Relaxed structures: P21/c La2SiO5(100) on P21/m TiS3(001)

2 cells of La2SiO5(100) on 6 of TiS3(001), with [001] along [010]; the film is strained by −0.3% and −2.9% in the plane and +2.0% along its normal. The learned potential PET-MAD placed the film on the substrate, for up to three pairs of terminations. DFT then relaxed up to 6 Å on each side of the interface, with the rest of the substrate held and the rest of the film rigid, and the same atoms of each slab alone.

The interface (48 La, 120 O, 108 S, 24 Si and 36 Ti atoms), relaxed in r2SCAN+rVV10:
336
Lattice="6.8057 0 0 0 14.9637 0 0 0 64" pbc="T T F"
S 0.845 1.92 6.694
S 4.248 1.92 6.694
S 0.856 4.876 6.69
S 4.258 4.876 6.69
S 0.845 6.908 6.694
S 4.248 6.908 6.694
S 0.856 9.864 6.69
S 4.258 9.864 6.69
S 0.845 11.896 6.694
S 4.248 11.896 6.694
S 0.856 14.852 6.69
S 4.258 14.852 6.69
Ti 2.552 0.905 8.19
Ti 5.955 0.905 8.19
Ti 2.552 5.892 8.19
Ti 5.955 5.892 8.19
Ti 2.552 10.88 8.19
Ti 5.955 10.88 8.19
S 2.553 3.399 9.09
S 5.955 3.399 9.09
S 2.553 8.387 9.09
S 5.955 8.387 9.09
S 2.553 13.374 9.09
S 5.955 13.374 9.09
S 0.852 0.9 9.954
S 4.254 0.9 9.954
S 0.852 5.888 9.954
S 4.254 5.888 9.954
S 0.852 10.876 9.954
S 4.254 10.876 9.954
Ti 0.851 3.394 10.85
Ti 4.253 3.394 10.85
Ti 0.851 8.382 10.85
Ti 4.253 8.382 10.85
Ti 0.851 13.37 10.85
Ti 4.253 13.37 10.85
S 2.552 2.369 12.338
S 5.955 2.369 12.338
S 2.552 7.357 12.338
S 5.955 7.357 12.338
S 2.552 12.345 12.338
S 5.955 12.345 12.338
S 2.552 4.398 12.366
S 5.955 4.398 12.366
S 2.552 9.386 12.366
S 5.955 9.386 12.366
S 2.552 14.374 12.366
S 5.955 14.374 12.366
S 0.851 1.03 15.4
S 4.253 1.03 15.4
S 0.851 3.06 15.427
S 4.253 3.06 15.427
S 0.851 6.018 15.4
S 4.253 6.018 15.4
S 0.851 8.047 15.427
S 4.253 8.047 15.427
S 0.851 11.006 15.4
S 4.253 11.006 15.4
S 0.851 13.035 15.427
S 4.253 13.035 15.427
Ti 2.552 2.034 16.916
Ti 5.955 2.034 16.916
Ti 2.552 7.022 16.916
Ti 5.955 7.022 16.916
Ti 2.552 12.01 16.916
Ti 5.955 12.01 16.916
S 2.552 4.532 17.813
S 5.955 4.532 17.813
S 2.552 9.519 17.813
S 5.955 9.519 17.813
S 2.552 14.507 17.813
S 5.955 14.507 17.813
S 0.851 2.034 18.689
S 4.253 2.034 18.689
S 0.851 7.022 18.689
S 4.253 7.022 18.689
S 0.851 12.009 18.689
S 4.253 12.009 18.689
Ti 0.851 4.531 19.586
Ti 4.253 4.531 19.586
Ti 0.851 9.519 19.586
Ti 4.253 9.519 19.586
Ti 0.851 14.507 19.586
Ti 4.253 14.507 19.586
S 2.552 0.547 21.102
S 5.955 0.547 21.102
S 2.552 3.506 21.075
S 5.955 3.506 21.075
S 2.552 5.535 21.102
S 5.955 5.535 21.102
S 2.552 8.494 21.075
S 5.955 8.494 21.075
S 2.552 10.523 21.102
S 5.955 10.523 21.102
S 2.552 13.482 21.075
S 5.955 13.482 21.075
S 0.851 2.167 24.137
S 4.253 2.167 24.137
S 0.851 7.155 24.137
S 4.253 7.155 24.137
S 0.851 12.143 24.137
S 4.253 12.143 24.137
S 0.851 4.196 24.164
S 4.253 4.196 24.164
S 0.851 9.184 24.164
S 4.253 9.184 24.164
S 0.851 14.172 24.164
S 4.253 14.172 24.164
Ti 2.552 3.171 25.653
Ti 5.955 3.171 25.653
Ti 2.552 8.159 25.653
Ti 5.955 8.159 25.653
Ti 2.552 13.147 25.653
Ti 5.955 13.147 25.653
S 2.554 5.673 26.544
S 5.956 5.67 26.541
S 5.957 10.649 26.544
S 2.553 10.652 26.541
S 2.552 0.674 26.552
S 5.955 0.684 26.552
S 0.851 3.175 27.424
S 4.254 3.175 27.425
S 0.852 8.159 27.423
S 4.255 8.159 27.423
S 0.851 13.143 27.425
S 4.253 13.142 27.424
Ti 0.847 0.686 28.334
Ti 4.25 0.671 28.334
Ti 0.854 5.665 28.308
Ti 4.256 5.67 28.307
Ti 0.853 10.65 28.307
Ti 4.256 10.655 28.308
S 2.552 1.7 29.807
S 5.961 4.639 29.806
S 2.563 4.654 29.835
S 2.554 6.699 29.822
S 5.951 6.683 29.79
S 2.548 9.636 29.789
S 5.957 9.62 29.821
S 2.558 11.68 29.807
S 5.965 11.666 29.835
S 5.957 14.619 29.806
S 5.955 1.675 29.866
S 2.553 14.645 29.865
O 0.528 0.489 32.62
O 3.931 0.865 32.619
O 0.518 7.961 32.639
O 3.922 8.359 32.638
O 1.77 2.995 32.683
La 4.032 3.27 32.679
La 0.627 5.561 32.706
O 5.159 5.843 32.677
O 1.757 10.476 32.678
La 4.03 10.759 32.706
La 0.629 13.048 32.68
O 5.172 13.322 32.681
Si 0.698 1.928 33.308
Si 4.097 6.916 33.313
Si 0.694 9.403 33.313
Si 4.101 14.39 33.307
O 6.207 2.959 33.385
O 2.799 5.889 33.397
O 6.203 10.432 33.397
O 2.804 13.36 33.386
O 0.953 1.651 34.942
O 4.364 7.181 34.948
O 0.96 9.137 34.949
O 4.357 14.667 34.941
O 3.962 3.447 34.988
O 0.558 5.385 35.004
O 3.962 10.935 35.004
O 0.559 12.871 34.989
La 6.247 3.467 35.857
La 2.85 5.365 35.858
La 6.253 10.954 35.859
La 2.845 12.852 35.856
La 3.101 1.58 36.17
La 6.508 7.26 36.174
La 3.105 9.059 36.173
La 6.504 14.739 36.171
O 5.339 1.626 37.044
O 1.942 7.209 37.046
O 5.343 9.11 37.047
O 1.938 14.693 37.043
O 1.63 3.577 37.14
O 5.033 5.256 37.143
O 1.63 11.062 37.141
O 5.033 12.742 37.142
O 3.039 2.037 38.633
O 6.446 6.8 38.633
O 3.039 9.518 38.633
O 6.446 14.281 38.633
Si 1.834 3.142 38.708
Si 5.24 5.695 38.71
Si 1.834 10.624 38.708
Si 5.24 13.177 38.71
O 0.583 2.28 39.303
O 3.992 6.56 39.307
O 0.583 9.762 39.303
O 3.992 14.042 39.307
La 5.15 1.415 39.515
La 1.75 7.422 39.514
La 5.15 8.896 39.515
La 1.75 14.904 39.514
O 2.087 4.364 39.709
O 5.494 4.473 39.712
O 2.087 11.846 39.709
O 5.494 11.955 39.712
O 6.739 0.626 41.315
O 3.33 0.735 41.313
O 6.739 8.108 41.315
O 3.33 8.217 41.313
La 0.273 3.68 41.509
La 3.673 5.156 41.511
La 0.273 11.162 41.509
La 3.673 12.638 41.511
O 4.837 2.816 41.72
O 1.436 6.022 41.717
O 4.837 10.297 41.72
O 1.436 13.504 41.717
Si 3.586 1.955 42.316
Si 0.186 6.885 42.314
Si 3.586 9.437 42.316
Si 0.186 14.366 42.314
O 2.384 3.064 42.395
O 5.787 5.777 42.387
O 2.384 10.546 42.395
O 5.787 13.259 42.387
O 3.786 1.547 43.893
O 0.384 7.29 43.891
O 3.786 9.029 43.893
O 0.384 14.771 43.891
O 0.089 3.515 43.986
O 3.492 5.323 43.984
O 0.089 10.997 43.986
O 3.492 12.805 43.984
La 2.309 3.473 44.872
La 5.713 5.364 44.865
La 2.309 10.955 44.872
La 5.713 12.846 44.865
La 5.987 1.624 45.128
La 2.585 7.213 45.129
La 5.987 9.106 45.128
La 2.585 14.695 45.129
O 1.403 1.581 46.012
O 4.807 7.256 46.008
O 1.403 9.062 46.012
O 4.807 14.738 46.008
O 4.512 3.551 46.105
O 1.107 5.288 46.105
O 4.512 11.033 46.105
O 1.107 12.769 46.105
O 5.914 2.037 47.605
O 2.515 6.8 47.605
O 5.914 9.518 47.605
O 2.515 14.281 47.605
Si 4.709 3.142 47.681
Si 1.309 5.695 47.682
Si 4.709 10.624 47.681
Si 1.309 13.177 47.682
O 3.458 2.28 48.276
O 0.062 6.56 48.28
O 3.458 9.762 48.276
O 0.062 14.042 48.28
La 1.22 1.415 48.488
La 4.625 7.422 48.486
La 1.22 8.896 48.488
La 4.625 14.904 48.486
O 4.962 4.364 48.682
O 1.563 4.473 48.684
O 4.962 11.846 48.682
O 1.563 11.955 48.684
O 2.809 0.626 50.287
O 6.205 0.735 50.285
O 2.809 8.108 50.287
O 6.205 8.217 50.285
La 3.148 3.68 50.481
La 6.548 5.156 50.484
La 3.148 11.162 50.481
La 6.548 12.638 50.484
O 0.906 2.816 50.692
O 4.311 6.022 50.69
O 0.906 10.297 50.692
O 4.311 13.504 50.69
Si 6.461 1.955 51.289
Si 3.061 6.885 51.286
Si 6.461 9.437 51.289
Si 3.061 14.366 51.286
O 5.259 3.064 51.367
O 1.856 5.777 51.359
O 5.259 10.546 51.367
O 1.856 13.259 51.359
O 6.666 1.513 52.847
O 3.264 7.323 52.846
O 6.666 8.995 52.847
O 3.264 14.804 52.846
O 2.959 3.472 52.949
O 6.362 5.359 52.947
O 2.959 10.954 52.949
O 6.362 12.841 52.947
La 5.187 3.535 53.833
La 1.785 5.302 53.825
La 5.187 11.017 53.833
La 1.785 12.784 53.825
La 2.047 1.618 54.125
La 5.451 7.218 54.124
La 2.047 9.1 54.125
La 5.451 14.7 54.124
O 4.356 1.654 55.01
O 0.514 3.383 55.039
O 3.916 5.456 55.036
O 0.953 7.176 55.009
O 4.356 9.136 55.01
O 0.514 10.865 55.039
O 3.916 12.938 55.036
O 0.953 14.658 55.009
O 2.104 2.123 56.583
O 5.508 6.709 56.584
O 2.104 9.605 56.583
O 5.508 14.191 56.584
Si 0.802 3.14 56.677
Si 4.206 5.692 56.673
Si 0.802 10.622 56.677
Si 4.206 13.174 56.673
La 4.291 1.862 57.29
O 4.42 4.22 57.264
O 1.016 4.609 57.276
La 0.888 6.971 57.289
La 4.291 9.344 57.29
O 4.42 11.701 57.264
O 1.016 12.091 57.276
La 0.888 14.453 57.289
O 6.553 2.099 57.371
O 3.15 6.732 57.369
O 6.553 9.58 57.371
O 3.15 14.214 57.369

The strained slab of P21/c La2SiO5(100) alone (48 La, 120 O and 24 Si atoms), relaxed in r2SCAN+rVV10:
192
Lattice="6.8057 0 0 0 14.9637 0 0 0 38.4" pbc="T T F"
O 1.729 2.99 6.796
O 5.132 5.846 6.795
O 1.729 10.471 6.796
O 5.132 13.328 6.795
O 0.473 0.476 6.894
O 3.877 0.879 6.893
La 3.996 3.239 6.921
La 0.592 5.597 6.922
O 0.473 7.957 6.894
O 3.877 8.361 6.893
La 3.996 10.721 6.921
La 0.592 13.079 6.922
Si 0.682 1.943 7.505
Si 4.085 6.893 7.504
Si 0.682 9.425 7.505
Si 4.085 14.375 7.504
O 6.192 2.977 7.596
O 2.789 5.861 7.596
O 6.192 10.459 7.596
O 2.789 13.343 7.596
O 0.977 1.707 9.142
O 4.381 7.131 9.14
O 0.977 9.188 9.142
O 4.381 14.613 9.14
O 3.947 3.443 9.201
O 0.544 5.394 9.201
O 3.947 10.925 9.201
O 0.544 12.876 9.201
La 6.247 3.477 10.067
La 2.845 5.36 10.065
La 6.247 10.959 10.067
La 2.845 12.842 10.065
La 3.105 1.566 10.37
La 6.508 7.272 10.37
La 3.105 9.048 10.37
La 6.508 14.753 10.37
O 5.337 1.628 11.237
O 1.936 7.209 11.236
O 5.337 9.11 11.237
O 1.936 14.691 11.236
O 1.626 3.58 11.342
O 5.029 5.258 11.344
O 1.626 11.062 11.342
O 5.029 12.74 11.344
O 3.036 2.037 12.834
O 6.442 6.801 12.834
O 3.036 9.519 12.834
O 6.442 14.282 12.834
Si 1.831 3.143 12.909
Si 5.237 5.696 12.911
Si 1.831 10.625 12.909
Si 5.237 13.178 12.911
O 0.58 2.28 13.504
O 3.989 6.561 13.508
O 0.58 9.762 13.504
O 3.989 14.043 13.508
La 5.147 1.415 13.716
La 1.747 7.423 13.714
La 5.147 8.897 13.716
La 1.747 14.905 13.714
O 2.084 4.365 13.91
O 5.491 4.474 13.912
O 2.084 11.847 13.91
O 5.491 11.956 13.912
O 6.736 0.627 15.516
O 3.327 0.736 15.514
O 6.736 8.109 15.516
O 3.327 8.218 15.514
La 0.27 3.68 15.71
La 3.67 5.157 15.712
La 0.27 11.162 15.71
La 3.67 12.639 15.712
O 4.834 2.816 15.92
O 1.433 6.023 15.918
O 4.834 10.298 15.92
O 1.433 13.505 15.918
Si 3.583 1.956 16.517
Si 0.183 6.885 16.515
Si 3.583 9.437 16.517
Si 0.183 14.367 16.515
O 2.381 3.065 16.596
O 5.783 5.778 16.587
O 2.381 10.547 16.596
O 5.783 13.26 16.587
O 3.783 1.548 18.093
O 0.381 7.29 18.092
O 3.783 9.03 18.093
O 0.381 14.772 18.092
O 0.086 3.516 18.187
O 3.489 5.323 18.185
O 0.086 10.998 18.187
O 3.489 12.805 18.185
La 2.306 3.474 19.073
La 5.71 5.365 19.066
La 2.306 10.956 19.073
La 5.71 12.847 19.066
La 5.984 1.625 19.329
La 2.582 7.214 19.329
La 5.984 9.106 19.329
La 2.582 14.696 19.329
O 1.4 1.581 20.213
O 4.803 7.257 20.209
O 1.4 9.063 20.213
O 4.803 14.739 20.209
O 4.508 3.552 20.306
O 1.104 5.288 20.306
O 4.508 11.034 20.306
O 1.104 12.77 20.306
O 5.911 2.037 21.806
O 2.512 6.801 21.806
O 5.911 9.519 21.806
O 2.512 14.282 21.806
Si 4.706 3.143 21.882
Si 1.306 5.696 21.883
Si 4.706 10.625 21.882
Si 1.306 13.178 21.883
O 3.455 2.28 22.477
O 0.058 6.561 22.481
O 3.455 9.762 22.477
O 0.058 14.043 22.481
La 1.217 1.415 22.689
La 4.622 7.423 22.687
La 1.217 8.897 22.689
La 4.622 14.905 22.687
O 4.959 4.365 22.883
O 1.56 4.474 22.885
O 4.959 11.847 22.883
O 1.56 11.956 22.885
O 2.806 0.627 24.488
O 6.202 0.736 24.486
O 2.806 8.109 24.488
O 6.202 8.218 24.486
La 3.145 3.68 24.682
La 6.545 5.157 24.685
La 3.145 11.162 24.682
La 6.545 12.639 24.685
O 0.903 2.816 24.893
O 4.308 6.023 24.89
O 0.903 10.298 24.893
O 4.308 13.505 24.89
Si 6.458 1.956 25.49
Si 3.058 6.885 25.487
Si 6.458 9.437 25.49
Si 3.058 14.367 25.487
O 5.256 3.065 25.568
O 1.853 5.778 25.56
O 5.256 10.547 25.568
O 1.853 13.26 25.56
O 6.663 1.514 27.048
O 3.261 7.323 27.047
O 6.663 8.996 27.048
O 3.261 14.805 27.047
O 2.956 3.473 27.149
O 6.359 5.36 27.148
O 2.956 10.955 27.149
O 6.359 12.841 27.148
La 5.184 3.536 28.034
La 1.782 5.303 28.026
La 5.184 11.018 28.034
La 1.782 12.785 28.026
La 2.044 1.619 28.326
La 5.448 7.219 28.325
La 2.044 9.101 28.326
La 5.448 14.701 28.325
O 4.353 1.655 29.21
O 0.511 3.384 29.24
O 3.913 5.457 29.236
O 0.95 7.177 29.209
O 4.353 9.136 29.21
O 0.511 10.866 29.24
O 3.913 12.939 29.236
O 0.95 14.659 29.209
O 2.101 2.123 30.784
O 5.505 6.71 30.785
O 2.101 9.605 30.784
O 5.505 14.191 30.785
Si 0.799 3.141 30.878
Si 4.203 5.693 30.874
Si 0.799 10.623 30.878
Si 4.203 13.175 30.874
La 4.288 1.863 31.491
O 4.417 4.22 31.465
O 1.013 4.61 31.477
La 0.885 6.972 31.489
La 4.288 9.345 31.491
O 4.417 11.702 31.465
O 1.013 12.092 31.477
La 0.885 14.454 31.489
O 6.55 2.099 31.572
O 3.147 6.733 31.57
O 6.55 9.581 31.572
O 3.147 14.215 31.57
